Relaxed crystal structures

Ca3Y2Si3O12 (Pnma), relaxed in r2SCAN:
{"group": "Pnma", "cell": {"a": 6.674, "b": 15.489, "c": 10.073}, "sites": [["Ca", "4c", 0.0402, 0.25, 0.1951], ["Y", "8d", 0.1694, 0.8928, 0.1608], ["Ca", "8d", 0.367, 0.0965, 0.0604], ["Si", "4c", 0.0362, 0.25, 0.5838], ["Si", "8d", 0.3493, 0.0705, 0.37], ["O", "4c", 0.2815, 0.25, 0.5947], ["O", "4c", 0.9379, 0.25, 0.4373], ["O", "8d", 0.9727, 0.1604, 0.6573], ["O", "8d", 0.4051, 0.9867, 0.2772], ["O", "8d", 0.1829, 0.0436, 0.4811], ["O", "8d", 0.2748, 0.1471, 0.2721], ["O", "8d", 0.527, 0.1099, 0.4648]]}

Ca3Y2Si3O12 (Pnma), relaxed in r2SCAN:
{"group": "Pnma", "cell": {"a": 6.438, "b": 15.776, "c": 9.976}, "sites": [["Ca", "4c", -0.0093, 0.25, 0.1446], ["Ca", "8d", 0.1799, 0.8892, 0.171], ["Y", "8d", 0.3806, 0.0959, 0.0807], ["Si", "4c", 0.0246, 0.25, 0.5654], ["Si", "8d", 0.3567, 0.0658, 0.3753], ["O", "4c", 0.2771, 0.25, 0.5627], ["O", "4c", 0.904, 0.25, 0.4188], ["O", "8d", 0.9544, 0.1605, 0.6329], ["O", "8d", 0.4263, 0.9957, 0.2659], ["O", "8d", 0.1894, 0.0324, 0.4851], ["O", "8d", 0.243, 0.1415, 0.2885], ["O", "8d", 0.5416, 0.1103, 0.4624]]}
